Relaxed structures from a DFT study of these cases:
- an In vacancy near the interface of amorphous HfO2 on amorphous In3GaZn2O8
- an In vacancy with added H near the interface of amorphous HfO2 on amorphous In3GaZn2O8

They can include metastable forms and reference structures, such as a clean host or a free molecule. Learned potentials proposed many of the starting structures, and made any amorphous part.

A periodic cell (Ga10HHf40In29O160Zn20, charge +3, net moment 1 μB), relaxed in HSE06:
260
Lattice="11 0 0 0 11 0 0 0 26.6804" pbc="T T T"
In 1.715 9.226 0.244
O 4.345 5.769 0.32
O 5.051 0.021 0.505
Ga 0.82 4.071 0.746
O 3.476 8.277 0.713
O 10.505 5.393 0.923
In 9.635 1.81 0.954
Zn 5.065 1.886 1.069
O 0.407 7.782 1.116
O 7.02 5.297 1.425
Zn 6.893 7.377 1.402
O 8.847 7.349 1.546
O 7.412 9.656 1.456
In 9.58 9.404 1.782
In 1.915 0.942 1.851
O 0.595 2.576 1.909
O 1.94 5.071 1.948
In 4.857 9.512 1.935
O 0.669 10.232 1.857
In 3.658 6.527 2.102
Zn 7.185 0.413 2.224
In 8.89 5.271 2.338
O 3.558 2.152 2.391
Zn 5.927 4.123 2.44
Ga 0.724 6.451 2.398
O 9.197 0.418 2.509
O 6.42 2.271 2.507
O 9.154 3.207 2.783
O 5.387 7.625 2.771
O 3.106 10.419 2.864
Zn 3.003 3.812 3.208
O 2.106 7.357 3.28
O 4.596 5.028 3.458
O 5.761 10.697 3.546
In 1.496 9.268 3.602
O 10.486 5.965 3.662
Zn 4.195 0.847 3.798
Zn 7.759 2.352 3.939
O 10.222 9.087 3.867
In 10.972 3.324 3.983
O 7.893 5.644 4.229
O 0.589 1.276 4.35
In 9.915 0.072 4.557
O 1.824 3.962 4.702
In 5.773 6.566 4.652
In 9.254 7.385 4.699
O 7.991 0.628 5.015
O 7.285 8.063 5.008
In 6.6 9.92 5.31
O 3.461 1.369 5.47
O 7.033 3.048 5.646
O 1.838 9.479 5.633
O 9.768 3.634 5.652
O 3.801 6.911 5.652
Ga 8.098 4.599 5.77
In 2.547 5.257 6.11
In 1.508 1.062 6.223
O 6.297 5.406 6.317
O 4.696 9.727 6.325
Ga 3.276 8.517 6.351
Zn 5.375 3.594 6.647
O 10.064 7.884 6.561
O 10.63 10.96 6.598
Ga 4.25 0.452 6.846
In 7.579 1.427 6.969
Zn 0.463 9.147 7.057
O 7.256 10.383 7.278
O 5.519 1.639 7.437
O 3.776 4.247 7.425
O 8.787 5.326 7.428
O 0.94 5.421 7.386
In 10.514 3.887 7.668
O 2.755 0.309 7.906
O 0.811 2.187 7.932
Ga 9.359 7.01 7.954
O 2.469 8.202 8.012
O 8.984 2.329 8.134
Zn 6.833 5.892 8.076
O 4.917 7.308 8.525
In 10.297 0.619 8.57
O 7.719 7.493 8.728
Zn 1.559 6.581 8.788
O 0.474 9.76 9.019
In 7.067 9.477 9.071
O 6.227 4.428 9.177
Zn 5.369 1.235 9.4
Zn 2.102 1.888 9.383
O 10.598 7.09 9.402
In 2.652 9.813 9.443
In 4.149 4.403 9.483
O 4.871 7.372 9.719
O 8.962 10.134 9.724
O 7.194 1.381 9.849
O 9.952 4.28 9.795
O 4.86 10.308 9.792
O 3.963 2.404 9.883
In 7.934 3.416 9.867
O 2.717 5.765 10.14
Ga 10.293 8.9 10.227
O 10.415 1.209 10.534
O 2.387 0.384 10.813
Ga 9.803 5.922 10.805
H 2.917 7.53 10.909
O 1.661 3.008 11.125
O 2.583 8.416 11.138
O 6.714 9.081 11.123
In 8.494 0.659 11.285
O 8.038 5.34 11.312
O 9.212 7.725 11.378
In 10.654 3.051 11.63
Ga 5.354 10.225 11.606
In 7.154 7.141 11.684
Zn 0.756 0.344 11.796
O 8.564 2.741 11.832
In 3.574 1.945 11.938
O 10.985 9.525 11.938
In 2.095 4.885 11.982
O 4.04 4.07 12.087
O 10.954 5.314 12.13
O 5.539 0.98 12.285
O 5.322 6.778 12.58
In 1.399 8.278 12.887
Zn 8.081 4.197 13.003
O 10.843 1.438 13.13
O 8.177 10.688 13.08
Ga 4.966 5.116 13.243
In 9.263 8.868 13.188
O 2.166 6.41 13.484
O 5.104 9.825 13.458
O 2.698 1.024 13.589
O 6.405 4.172 13.846
O 1.195 3.851 13.879
O 7.686 7.671 13.884
O 10.693 7.579 13.972
Zn 5.753 8.038 14.042
Hf 6.321 0.485 14.246
O 9.358 4.569 14.389
Hf 0.14 5.617 14.361
Zn 3.383 10.382 14.4
Hf 1.199 2.003 14.642
Zn 9.748 0.692 14.702
O 2.317 8.758 14.681
O 4.301 5.317 14.99
O 5.278 2.006 15.134
O 0.415 10.826 15.309
O 7.983 0.619 15.423
Hf 3.096 6.949 15.42
Zn 8.28 6.773 15.541
O 10.459 2.347 15.673
O 4.851 7.982 15.709
Hf 5.814 4 15.818
O 1.503 5.804 15.96
O 5.651 10.691 15.983
O 2.445 2.406 16.201
O 9.995 5.976 16.261
O 3.027 10.785 16.303
Hf 9.39 3.859 16.356
O 6.879 5.608 16.393
O 7.537 2.99 16.466
Hf 1.322 9.744 16.691
Hf 4.266 1.282 16.812
O 7.616 8.074 16.97
Hf 5.759 9.039 17.188
O 4.566 3.483 17.33
O 2.432 7.849 17.28
Hf 7.809 1.077 17.377
O 10.755 8.332 17.386
O 0.128 4.125 17.601
Hf 0.627 6.465 17.703
O 9.449 10.784 17.671
Hf 2.044 3.373 17.888
O 5.909 1.329 18.208
O 8.674 4.772 18.17
O 9.245 2.189 18.284
Hf 6.929 6.218 18.329
Hf 9.009 8.892 18.319
O 5.283 7.453 18.426
O 4.459 9.944 18.518
O 7.177 10.118 18.473
O 1.257 10.712 18.466
O 3.35 1.914 18.653
O 2.159 5.213 18.744
O 0.908 2.187 19.122
Hf 10.492 0.601 19.249
O 6.086 4.777 19.226
Hf 5.225 3.008 19.43
O 8.333 7.232 19.431
Hf 3.565 8.204 19.423
Hf 10.156 3.692 19.493
O 10.652 5.872 19.496
O 1.466 7.74 19.737
O 9.996 9.544 19.977
Hf 5.881 10.724 20.045
Hf 2.492 0.707 20.081
O 6.817 2.411 20.459
O 4.505 1.069 20.694
O 9.854 1.971 20.723
O 8.703 4.494 20.669
Hf 1.528 5.816 20.667
O 3.62 6.606 20.657
O 2.693 9.731 20.725
O 5.05 9.063 20.891
O 0.64 0.207 21.001
O 4.319 3.727 21.119
O 0.505 4.019 21.062
Hf 9.268 6.346 21.13
Hf 0.675 9.1 21.202
O 7.317 10.641 21.37
O 2.304 1.95 21.705
O 0.08 6.989 21.859
Hf 7.489 3.473 21.96
Hf 0.33 2.143 22.116
O 8.021 7.619 22.067
Hf 4.398 5.516 22.242
O 6.417 5.207 22.354
O 2.262 5.662 22.541
Hf 4.153 2.17 22.65
Hf 3.889 9.148 22.606
Hf 8.202 9.529 22.661
O 1.95 8.569 22.804
O 10.217 9.411 22.786
O 8.862 5.362 23.034
O 4.194 0.051 23.097
O 6.195 2.361 23.222
O 8.884 2.629 23.264
O 4.802 7.385 23.256
O 4.036 4.061 23.621
O 0.597 0.685 23.714
O 0.423 3.262 23.825
Hf 7.268 6.58 23.786
Hf 1.344 6.879 23.84
O 8.614 10.918 24.24
O 7.292 8.635 24.257
O 3.212 1.843 24.549
Hf 9.7 4.23 24.551
Hf 7.529 1.709 24.662
Hf 10.505 10.258 24.691
O 3.751 9.207 24.83
O 6.137 0.194 24.914
O 10.936 5.913 24.91
O 5.758 5.809 24.98
O 2.808 6.317 25.044
Hf 4.13 0.128 25.243
O 0.586 8.512 25.229
Hf 1.164 1.916 25.257
O 8.028 3.507 25.474
O 8.431 6.219 25.453
Hf 3.842 4.336 25.598
Hf 4.495 7.394 25.584
Hf 7.291 9.894 26.058
O 10.842 0.584 26.184
O 10.583 3.13 26.207
O 9.297 9.155 26.209
O 2.163 3.503 26.287
Zn 6.751 4.687 26.297
O 5.27 3.185 26.368
Hf 10.022 7.113 26.364
O 2.374 0.284 26.471
O 6.043 8.302 26.547
O 7.944 0.959 26.628
